Relaxed structures from a DFT study of C on O's site next to a vacancy of O in Ga2O3 (C2/m)

They can include metastable forms and reference structures, such as a clean host or a free molecule. Learned potentials proposed many of the starting structures, and made any amorphous part.

A periodic cell (CGa68O100, charge -2), relaxed in DD-r2SCAN (26.5% exact exchange):
169
Lattice="-3.3153 -4.5262 -11.2031 -1.3831 -12.0698 5.6015 -10.7797 6.0349 -5.6015" pbc="T T T"
Ga -13.387 1.493 -15.155
O -12.947 -4.54 -13.391
O -12.911 -1.506 -13.402
O -12.942 1.508 -13.393
Ga -10.103 -2.921 -12.863
Ga -10.028 0.259 -12.833
O -9.173 -1.389 -12.669
O -9.143 -4.47 -12.565
Ga -13.29 -6.05 -12.233
Ga -13.256 -3.012 -12.245
Ga -13.254 -0.002 -12.244
O -11.429 -6.041 -11.551
O -5.339 -4.578 -11.567
O -11.423 -3.027 -11.557
O -11.424 0.006 -11.536
O -13.445 -1.505 -10.852
O -13.479 -7.548 -10.846
O -7.394 -6.058 -10.83
O -13.477 -4.546 -10.84
O -7.388 -3.118 -10.803
Ga -11.611 -10.57 -10.17
Ga -5.503 -6.039 -10.165
Ga -11.604 -4.541 -10.152
Ga -5.501 -3.028 -10.188
Ga -11.584 -1.501 -10.165
Ga -11.616 1.513 -10.158
Ga -11.606 -7.568 -10.142
O -9.7 -7.566 -9.841
O -3.598 -6.049 -9.838
O -9.714 -4.545 -9.823
O -9.74 -1.532 -9.787
O -9.756 1.542 -9.827
Ga -8.726 -3.021 -9.555
Ga -8.691 0.01 -9.626
Ga -8.726 -9.078 -9.546
Ga -8.726 -6.051 -9.548
O -11.949 -12.058 -9.028
O -11.938 -9.067 -9.022
O -5.843 -7.552 -9.006
O -11.934 -6.061 -9.003
O -5.822 -4.548 -9.006
O -11.96 -3.037 -9.012
O -5.802 -1.581 -8.953
O -11.969 -0.002 -8.997
O -11.984 3.029 -8.996
O -8.084 -12.073 -7.944
O -8.357 -9.127 -7.763
O -8.298 -6.083 -7.781
O -8.284 -3.047 -7.783
O -8.325 -0.012 -7.792
Ga -5.294 -10.539 -7.281
Ga -11.472 -3.071 -7.263
Ga -11.461 -0.022 -7.257
Ga -11.482 3.009 -7.252
Ga -11.426 -9.333 -7.237
Ga -5.374 -7.538 -7.244
Ga -11.474 -6.149 -7.243
Ga -5.371 -4.532 -7.248
Ga -5.369 -1.523 -7.207
O -4.39 -12.09 -6.989
O -4.334 -9.015 -7.005
O -10.534 -7.687 -6.96
O -4.377 -6.035 -6.966
O -10.512 -4.597 -6.968
O -10.503 1.503 -6.954
O -10.49 4.513 -6.971
O -4.389 -3.033 -6.92
O -10.512 -1.549 -6.948
Ga -8.607 -1.516 -6.661
Ga -8.596 1.495 -6.662
Ga -8.614 -13.482 -6.616
Ga -8.357 -10.655 -6.623
Ga -8.637 -7.588 -6.609
Ga -8.611 -4.554 -6.639
Ga -2.49 -3.011 -6.647
O -6.647 -13.748 -5.978
O -6.571 -10.347 -6.014
O -6.709 -7.49 -5.978
O -12.812 -6.043 -5.963
O -6.718 -4.523 -5.971
O -6.729 -1.515 -5.952
O -6.729 1.503 -5.959
O -12.828 -9.031 -5.949
C -8.735 -12.023 -5.326
O -8.761 3.014 -5.259
O -8.729 -8.925 -5.183
O -8.769 -6.018 -5.243
O -2.69 -4.519 -5.237
O -8.767 -3.026 -5.243
O -2.697 -1.489 -5.237
O -8.765 -0.01 -5.242
Ga -6.857 -9.021 -4.566
Ga -12.977 -7.557 -4.572
Ga -6.875 -6.022 -4.584
Ga -6.897 -3.005 -4.565
Ga -6.899 0.011 -4.562
Ga -7.002 -12.083 -4.461
Ga -6.903 3.032 -4.539
O -5.053 -12.07 -4.253
O -4.978 -15.119 -4.232
O -4.956 -9.011 -4.238
O -11.091 -7.541 -4.22
O -4.976 -6.011 -4.239
O -11.071 -4.533 -4.248
O -5.001 -2.996 -4.223
O -11.067 -1.51 -4.242
O -5.003 0.015 -4.227
O -11.057 1.51 -4.241
Ga -4.056 -13.574 -3.97
Ga -4.056 -10.566 -3.967
Ga -10.092 -9.063 -3.971
Ga -3.977 -7.514 -3.957
Ga -10.092 -6.044 -3.955
Ga -10.093 -3.023 -3.954
Ga -10.081 -0.003 -3.951
Ga -10.067 3.013 -3.952
Ga -4.006 -4.499 -3.948
Ga -4.011 -1.488 -3.939
O -7.139 -10.482 -3.36
O -7.18 -7.502 -3.411
O -7.219 -4.514 -3.419
O -7.238 -1.499 -3.407
O -7.259 1.51 -3.421
O -3.596 -13.564 -2.203
O -3.587 -10.563 -2.199
O -9.645 -9.063 -2.2
O -3.538 -7.521 -2.196
O -9.615 -6.048 -2.202
O -3.573 -4.497 -2.178
O -9.622 -3.026 -2.196
O -3.59 -1.481 -2.171
O -3.613 1.549 -2.162
Ga -6.779 -4.503 -1.653
Ga -6.751 -10.528 -1.604
Ga -6.764 -7.518 -1.65
Ga -6.789 -1.464 -1.643
O -5.784 -6.006 -1.354
O -11.841 -4.556 -1.405
O -5.81 -2.986 -1.359
O -5.799 -12.062 -1.329
O -5.768 -9.014 -1.335
Ga -3.878 -9.041 -1.055
Ga -9.973 -7.558 -1.055
Ga -3.904 -12.066 -1.034
Ga -3.884 -6.02 -1.042
Ga -9.973 -4.54 -1.049
Ga -3.915 -2.995 -1.02
Ga -3.926 0.038 -1.015
O -2.022 -9.069 -0.373
O -8.106 -7.544 -0.38
O -2.014 -6.025 -0.366
O -8.112 -4.526 -0.372
O -2.029 -3.023 -0.353
O -4.039 -7.533 0.322
O -10.153 -6.046 0.334
O -4.067 -10.555 0.37
O -4.069 -4.53 0.377
Ga -2.189 -10.572 1.03
Ga -2.184 -7.544 1.036
Ga -2.176 -4.521 1.028
O -6.387 -9.057 1.322
O -6.397 -6.052 1.351
Ga -5.388 -7.556 1.587
Ga -5.395 -10.547 1.672
O -2.544 -12.073 2.19
O -2.49 -9.062 2.168
O -2.478 -6.023 2.173
Ga -2.073 -9.078 3.944
Ga -2.082 -12.081 3.953

A periodic cell (CGa68O100, charge +2), relaxed in r2SCAN:
169
Lattice="-3.3555 -4.5596 -11.2827 -1.3864 -12.1589 5.6413 -10.8701 6.0794 -5.6413" pbc="T T T"
Ga -13.515 1.503 -15.259
O -13.026 -4.544 -13.501
O -13.034 -1.469 -13.468
O -13.054 1.486 -13.46
Ga -10.227 -3.025 -12.94
O -9.213 -4.536 -12.648
O -9.215 -1.555 -12.497
Ga -13.375 -6.085 -12.343
Ga -13.377 -3.036 -12.339
O -11.513 -6.089 -11.638
O -5.4 -4.562 -11.635
O -11.535 -3.023 -11.601
O -13.556 -7.625 -10.924
O -7.458 -6.086 -10.924
O -13.564 -4.557 -10.935
O -7.436 -3.063 -10.89
O -13.488 -1.429 -10.935
C -9.826 1.425 -10.593
Ga -11.708 -10.638 -10.304
Ga -11.682 -7.628 -10.226
Ga -5.569 -6.09 -10.237
Ga -11.692 -4.628 -10.223
Ga -5.535 -3.066 -10.224
Ga -11.74 1.605 -10.167
Ga -11.707 -1.679 -10.055
O -9.779 -7.617 -9.903
O -3.661 -6.088 -9.871
O -9.792 -4.598 -9.889
O -9.82 -1.617 -9.868
Ga -8.861 -0.028 -9.729
Ga -8.781 -9.125 -9.624
Ga -8.781 -6.105 -9.606
Ga -8.78 -3.097 -9.595
O -11.94 -12.133 -9.068
O -12.004 -9.174 -9.05
O -5.95 -7.623 -9.089
O -12.055 -6.127 -9.063
O -5.937 -4.572 -9.086
O -5.869 -1.538 -9.081
O -12.014 -0.042 -9.109
O -12.09 3.083 -9.059
O -12.109 -3.152 -9
O -8.375 -0.013 -7.936
O -8.81 -12.067 -7.847
O -8.417 -9.158 -7.822
O -8.316 -6.101 -7.832
O -8.297 -3.069 -7.834
Ga -10.781 -12.143 -7.702
Ga -5.358 -10.636 -7.317
Ga -11.688 -9.075 -7.27
Ga -5.506 -7.632 -7.321
Ga -11.591 -6.094 -7.288
Ga -5.523 -4.54 -7.316
Ga -5.437 -1.517 -7.3
Ga -11.567 -0.02 -7.31
Ga -11.587 3.056 -7.289
Ga -11.563 -3.079 -7.24
O -10.585 1.52 -7.126
O -4.402 -12.167 -7.031
O -4.413 -9.089 -7.028
O -10.606 -7.623 -6.991
O -4.563 -6.083 -7.03
O -10.575 -4.593 -6.996
O -4.468 -3.063 -7.012
O -10.585 -1.544 -7.024
O -10.597 4.568 -7.004
Ga -8.668 1.503 -6.762
Ga -8.694 -7.597 -6.663
Ga -2.742 -6.075 -6.747
Ga -8.679 -4.574 -6.665
Ga -2.576 -3.003 -6.725
Ga -8.663 -1.521 -6.726
Ga -8.651 -13.756 -6.579
Ga -8.545 -10.578 -6.556
O -10.82 -10.643 -6.476
O -6.765 -13.673 -6.031
O -6.715 -10.659 -6.031
O -13.032 -8.972 -6.042
O -6.793 -7.617 -5.995
O -12.936 -6.042 -5.998
O -6.802 -4.561 -5.98
O -6.788 -1.508 -6.015
O -6.793 1.533 -6.036
O -8.758 -12.196 -5.293
O -8.792 -9.107 -5.266
O -8.845 -6.088 -5.269
O -2.65 -4.646 -5.301
O -8.839 -3.035 -5.285
O -2.756 -1.486 -5.284
O -8.834 0.016 -5.327
O -8.839 3.055 -5.303
Ga -6.965 3.029 -4.653
Ga -6.906 -12.174 -4.569
Ga -6.91 -9.085 -4.562
Ga -13.114 -7.543 -4.603
Ga -6.95 -6.066 -4.589
Ga -6.958 -3.031 -4.592
Ga -6.957 0.01 -4.606
O -5.02 -15.217 -4.26
O -5.011 -12.154 -4.301
O -4.988 -9.093 -4.294
O -11.207 -7.576 -4.265
O -5.02 -6.069 -4.289
O -5.03 -3.041 -4.284
O -11.149 -1.511 -4.258
O -5.059 0.024 -4.258
O -11.151 1.524 -4.277
O -11.184 -4.542 -4.249
Ga -10.291 -9.184 -4.08
Ga -4.038 -13.68 -4.005
Ga -4.027 -10.634 -3.986
Ga -4.014 -7.571 -3.991
Ga -10.198 -6.078 -3.978
Ga -4.039 -4.551 -3.987
Ga -10.16 -3.04 -3.974
Ga -4.072 -1.501 -3.974
Ga -10.145 0.006 -3.996
Ga -10.158 3.042 -3.981
O -7.237 -10.625 -3.453
O -7.268 -7.578 -3.433
O -7.292 -4.554 -3.432
O -7.298 -1.507 -3.443
O -7.308 1.549 -3.442
O -9.779 -9.144 -2.291
O -3.614 -13.658 -2.229
O -3.592 -10.636 -2.208
O -3.546 -7.587 -2.219
O -9.705 -6.083 -2.209
O -3.55 -4.548 -2.221
O -9.677 -3.046 -2.207
O -3.594 -1.512 -2.204
O -3.596 1.537 -2.186
Ga -6.812 -10.623 -1.67
Ga -6.815 -7.583 -1.669
Ga -6.824 -4.552 -1.664
Ga -6.823 -1.509 -1.668
O -5.847 -12.15 -1.374
O -5.828 -9.099 -1.356
O -5.824 -6.069 -1.358
O -11.958 -4.563 -1.374
O -5.836 -3.033 -1.379
Ga -3.912 -9.119 -1.071
Ga -10.072 -7.622 -1.106
Ga -3.907 -6.061 -1.072
Ga -10.054 -4.564 -1.058
Ga -3.946 -12.146 -1.046
Ga -3.933 -3.033 -1.048
Ga -3.942 -0.011 -1.041
O -8.175 -7.616 -0.391
O -2.021 -6.072 -0.36
O -8.161 -4.573 -0.355
O -2.044 -9.11 -0.333
O -2.044 -3.042 -0.349
O -4.06 -7.581 0.33
O -4.11 -10.609 0.363
O -10.219 -6.099 0.362
O -4.095 -4.573 0.353
Ga -2.174 -7.589 1.048
Ga -2.202 -4.565 1.039
Ga -2.228 -10.614 1.064
O -6.437 -9.105 1.41
O -6.446 -6.078 1.387
Ga -5.414 -7.587 1.526
Ga -5.43 -10.635 1.675
O -2.596 -12.127 2.216
O -2.604 -9.078 2.223
O -2.571 -6.083 2.218
Ga -2.101 -12.15 3.981
Ga -2.053 -9.118 3.972

A periodic cell (CGa68O100), relaxed in r2SCAN:
169
Lattice="-3.3555 -4.5596 -11.2827 -1.3864 -12.1589 5.6413 -10.8701 6.0794 -5.6413" pbc="T T T"
Ga -13.402 1.509 -15.106
O -13.06 -4.553 -13.486
O -13.095 -1.5 -13.5
O -13.037 1.497 -13.379
Ga -10.193 -0.004 -12.952
Ga -10.195 -3.035 -12.941
O -9.201 -4.554 -12.661
O -9.187 -1.519 -12.669
Ga -13.418 -6.066 -12.314
Ga -13.409 -3.041 -12.335
Ga -13.432 -0.032 -12.263
O -11.527 -6.072 -11.617
O -5.417 -4.567 -11.551
O -11.534 -3.033 -11.646
O -11.513 -0.033 -11.629
O -13.575 -7.608 -10.931
O -7.474 -6.08 -10.921
O -13.586 -4.568 -10.923
O -7.462 -3.046 -10.925
O -13.591 -1.53 -10.917
Ga -11.661 -10.632 -10.256
Ga -11.704 -7.583 -10.191
Ga -5.63 -6.083 -10.187
Ga -11.706 -4.58 -10.2
Ga -5.631 -3.048 -10.177
Ga -11.678 -1.529 -10.239
Ga -11.669 1.491 -10.234
O -3.625 -5.997 -9.994
O -9.787 -7.617 -9.914
O -9.789 -4.561 -9.92
O -9.769 -1.527 -9.911
O -9.75 1.502 -9.911
Ga -8.768 -9.116 -9.621
Ga -8.822 -6.086 -9.612
Ga -8.798 -3.053 -9.616
Ga -8.765 -0.018 -9.625
O -12.102 -12.124 -9.079
O -12.076 -9.146 -9.089
O -5.883 -7.607 -9.074
O -12.038 -3.033 -9.088
O -5.861 -1.524 -9.064
O -12.026 -0.005 -9.072
O -11.988 3.075 -9.119
O -12.017 -6.085 -9.028
O -5.957 -4.573 -9.037
O -8.279 -12.176 -7.857
O -8.281 -9.133 -7.857
O -8.292 -6.088 -7.86
O -8.289 -3.04 -7.857
O -8.295 0.001 -7.852
Ga -5.431 -10.668 -7.315
Ga -11.538 -9.137 -7.331
Ga -5.445 -7.626 -7.289
Ga -5.485 -4.59 -7.272
Ga -11.527 -3.022 -7.331
Ga -5.403 -1.513 -7.276
Ga -11.544 0.029 -7.303
Ga -11.58 3.098 -7.337
Ga -11.632 -6.083 -7.178
O -10.548 -7.625 -7.053
O -10.548 -4.543 -7.05
O -10.532 4.597 -7.074
O -4.453 -12.2 -7.048
O -10.553 -10.664 -7.04
O -4.447 -9.141 -7.023
O -4.46 -6.095 -7.031
O -4.482 -3.083 -7.043
O -10.548 -1.493 -7.033
O -10.574 1.57 -7.04
Ga -8.657 -13.688 -6.698
Ga -8.644 -10.653 -6.702
Ga -8.667 -7.607 -6.701
Ga -8.675 -4.568 -6.7
Ga -8.642 -1.519 -6.7
Ga -8.66 1.512 -6.685
Ga -2.596 -3.046 -6.626
O -6.762 -13.724 -6.01
O -6.762 -10.665 -6.009
O -12.883 -9.222 -6.033
O -6.785 -7.609 -6.002
O -6.807 -4.573 -5.979
O -6.762 -1.508 -5.996
O -6.767 1.524 -5.986
C -12.981 -6.084 -5.796
O -8.812 -12.188 -5.288
O -8.808 -9.158 -5.297
O -8.845 -6.088 -5.299
O -8.82 -3.01 -5.297
O -2.813 -1.686 -5.253
O -8.831 0.02 -5.291
O -8.834 3.057 -5.293
O -2.716 -4.606 -5.245
Ga -12.965 -7.717 -4.781
Ga -6.927 -12.167 -4.608
Ga -6.943 -9.129 -4.597
Ga -6.975 -6.079 -4.592
Ga -6.972 -3.038 -4.583
Ga -6.946 0.012 -4.593
Ga -6.972 3.051 -4.58
O -5.014 -15.317 -4.401
O -5.025 -12.186 -4.298
O -5.046 -9.12 -4.293
O -5.06 -6.083 -4.269
O -11.144 -1.493 -4.273
O -11.152 1.545 -4.282
O -11.089 -7.642 -4.183
O -11.099 -4.51 -4.197
O -5.093 -3.071 -4.235
O -5.051 0.009 -4.239
Ga -4.065 -13.725 -4.012
Ga -4.061 -10.647 -3.983
Ga -10.111 -9.158 -3.969
Ga -4.066 -7.602 -3.975
Ga -10.173 -6.072 -3.976
Ga -4.064 -4.568 -3.966
Ga -10.125 -2.994 -3.969
Ga -4.1 -1.545 -3.972
Ga -10.158 0.026 -3.979
Ga -10.179 3.072 -3.999
O -7.273 -10.657 -3.436
O -7.32 -7.601 -3.446
O -7.339 -4.56 -3.426
O -7.315 -1.504 -3.432
O -7.325 1.531 -3.428
O -3.659 -13.765 -2.241
O -3.622 -10.591 -2.225
O -9.633 -9.15 -2.198
O -3.606 -7.577 -2.208
O -9.638 -6.072 -2.206
O -3.572 -4.541 -2.201
O -9.634 -2.99 -2.201
O -3.564 -1.505 -2.21
O -3.562 1.507 -2.216
Ga -6.812 -10.642 -1.654
Ga -6.846 -7.568 -1.678
Ga -6.828 -4.54 -1.668
Ga -6.855 -1.508 -1.655
O -11.906 -4.569 -1.461
O -5.799 -12.152 -1.356
O -5.881 -9.085 -1.386
O -5.843 -6.058 -1.377
O -5.842 -3.02 -1.379
Ga -3.977 -9.098 -1.05
Ga -9.995 -7.62 -1.102
Ga -9.98 -4.518 -1.101
Ga -3.936 0.001 -1.07
Ga -3.863 -12.161 -1.039
Ga -3.927 -6.063 -1.048
Ga -3.929 -3.023 -1.045
O -2.017 -9.006 -0.416
O -2.021 -6.044 -0.369
O -2.024 -3.001 -0.364
O -8.169 -7.564 -0.348
O -8.159 -4.565 -0.348
O -10.31 -6.073 0.322
O -4.19 -10.453 0.375
O -4.09 -7.544 0.355
O -4.081 -4.536 0.355
Ga -2.117 -10.513 0.84
Ga -2.187 -7.567 1.025
Ga -2.187 -4.553 1.027
O -6.479 -9.072 1.418
O -6.415 -6.072 1.384
Ga -5.476 -10.598 1.656
Ga -5.417 -7.592 1.657
O -2.511 -9.143 2.147
O -2.538 -6.07 2.194
Ga -2.105 -9.164 3.929
Ga -1.681 -12.131 4.972

A periodic cell (CGa68O100, charge -2), relaxed in r2SCAN:
169
Lattice="-3.3555 -4.5596 -11.2827 -1.3864 -12.1589 5.6413 -10.8701 6.0794 -5.6413" pbc="T T T"
Ga -13.51 1.504 -15.26
O -13.054 -4.572 -13.486
O -13.02 -1.517 -13.496
O -13.05 1.519 -13.487
Ga -10.2 -2.942 -12.957
Ga -10.122 0.264 -12.927
O -9.262 -1.398 -12.759
O -9.231 -4.502 -12.657
Ga -13.409 -6.094 -12.32
Ga -13.376 -3.034 -12.332
Ga -13.373 -0.002 -12.332
O -11.531 -6.086 -11.631
O -5.395 -4.607 -11.646
O -11.526 -3.049 -11.636
O -11.526 0.008 -11.617
O -13.597 -7.605 -10.925
O -7.465 -6.1 -10.909
O -13.594 -4.579 -10.919
O -7.459 -3.136 -10.883
O -13.563 -1.516 -10.931
Ga -5.556 -3.05 -10.259
Ga -11.713 -10.648 -10.243
Ga -11.708 -7.625 -10.212
Ga -5.558 -6.084 -10.235
Ga -11.706 -4.576 -10.222
Ga -11.685 -1.513 -10.236
Ga -11.718 1.525 -10.229
O -9.786 -7.622 -9.909
O -3.639 -6.093 -9.905
O -9.802 -4.579 -9.891
O -9.826 -1.542 -9.855
O -9.841 1.552 -9.902
Ga -8.766 0.01 -9.696
Ga -8.804 -9.146 -9.612
Ga -8.806 -6.096 -9.613
Ga -8.806 -3.044 -9.622
O -12.06 -12.145 -9.092
O -12.048 -9.136 -9.084
O -5.909 -7.607 -9.07
O -12.047 -6.107 -9.067
O -5.888 -4.581 -9.07
O -12.072 -3.059 -9.077
O -12.08 -0.001 -9.061
O -12.096 3.052 -9.06
O -5.872 -1.59 -9.021
O -8.15 -12.163 -7.996
O -8.421 -9.193 -7.818
O -8.362 -6.127 -7.836
O -8.349 -3.069 -7.838
O -8.392 -0.011 -7.849
Ga -5.35 -10.618 -7.332
Ga -11.521 -9.406 -7.289
Ga -5.425 -7.593 -7.298
Ga -11.572 -6.195 -7.296
Ga -5.422 -4.565 -7.302
Ga -11.57 -3.094 -7.316
Ga -5.421 -1.534 -7.265
Ga -11.559 -0.022 -7.311
Ga -11.58 3.031 -7.306
O -4.379 -9.083 -7.055
O -4.433 -12.178 -7.041
O -10.624 -7.744 -7.011
O -4.421 -6.08 -7.017
O -10.602 -4.632 -7.02
O -4.433 -3.055 -6.973
O -10.602 -1.56 -6.999
O -10.593 1.514 -7.007
O -10.58 4.547 -7.022
Ga -8.694 -13.583 -6.663
Ga -8.442 -10.731 -6.668
Ga -8.713 -7.643 -6.657
Ga -8.687 -4.587 -6.688
Ga -2.519 -3.033 -6.694
Ga -8.682 -1.527 -6.71
Ga -8.671 1.506 -6.711
O -6.704 -13.838 -6.014
O -6.634 -10.439 -6.049
O -12.932 -9.099 -5.99
O -6.769 -7.551 -6.017
O -12.918 -6.088 -6.002
O -6.777 -4.557 -6.011
O -6.788 -1.525 -5.994
O -6.788 1.515 -6
C -8.81 -12.116 -5.366
O -8.844 -6.064 -5.283
O -2.719 -4.552 -5.276
O -8.841 -3.048 -5.283
O -2.724 -1.501 -5.276
O -8.84 -0.009 -5.282
O -8.836 3.037 -5.298
O -8.804 -8.999 -5.225
Ga -6.916 -9.088 -4.597
Ga -13.083 -7.612 -4.603
Ga -6.934 -6.066 -4.615
Ga -6.956 -3.027 -4.597
Ga -6.957 0.011 -4.595
Ga -6.961 3.055 -4.572
Ga -7.057 -12.172 -4.509
O -5.022 -15.23 -4.259
O -5.094 -12.159 -4.279
O -5 -9.079 -4.267
O -5.02 -6.057 -4.267
O -11.162 -4.565 -4.276
O -5.046 -3.019 -4.251
O -11.157 -1.52 -4.27
O -5.046 0.015 -4.255
O -11.148 1.522 -4.269
O -11.182 -7.595 -4.248
Ga -4.09 -13.675 -3.994
Ga -4.09 -10.644 -3.991
Ga -10.177 -9.128 -3.997
Ga -4.014 -7.57 -3.983
Ga -10.175 -6.087 -3.98
Ga -4.043 -4.533 -3.974
Ga -10.175 -3.045 -3.979
Ga -4.048 -1.5 -3.965
Ga -10.163 -0.002 -3.977
Ga -10.15 3.036 -3.977
O -7.212 -10.562 -3.389
O -7.251 -7.559 -3.436
O -7.288 -4.548 -3.444
O -7.306 -1.509 -3.433
O -7.328 1.522 -3.447
O -3.615 -13.664 -2.217
O -3.607 -10.641 -2.213
O -9.714 -9.13 -2.216
O -3.559 -7.577 -2.212
O -9.683 -6.093 -2.218
O -3.594 -4.531 -2.193
O -9.69 -3.048 -2.211
O -3.612 -1.492 -2.186
O -3.635 1.561 -2.176
Ga -6.818 -7.574 -1.664
Ga -6.833 -4.536 -1.667
Ga -6.843 -1.475 -1.657
Ga -6.807 -10.607 -1.623
O -5.831 -6.05 -1.365
O -11.935 -4.589 -1.417
O -5.856 -3.008 -1.371
O -5.846 -12.151 -1.343
O -5.815 -9.082 -1.349
Ga -3.91 -9.108 -1.063
Ga -10.052 -7.614 -1.064
Ga -3.915 -6.065 -1.05
Ga -10.052 -4.573 -1.058
Ga -3.937 -12.155 -1.043
Ga -3.947 -3.017 -1.029
Ga -3.959 0.038 -1.023
O -2.037 -9.135 -0.373
O -8.168 -7.6 -0.381
O -2.029 -6.07 -0.365
O -8.174 -4.56 -0.372
O -2.045 -3.044 -0.353
O -4.071 -7.589 0.322
O -10.232 -6.09 0.333
O -4.098 -10.633 0.37
O -4.099 -4.563 0.376
Ga -2.204 -10.649 1.039
Ga -2.199 -7.6 1.044
Ga -2.191 -4.555 1.037
O -6.433 -9.124 1.333
O -6.444 -6.097 1.367
Ga -5.426 -7.612 1.604
Ga -5.434 -10.624 1.686
O -2.57 -12.161 2.206
O -2.515 -9.128 2.185
O -2.504 -6.067 2.189
Ga -2.093 -12.17 3.979
Ga -2.084 -9.145 3.972
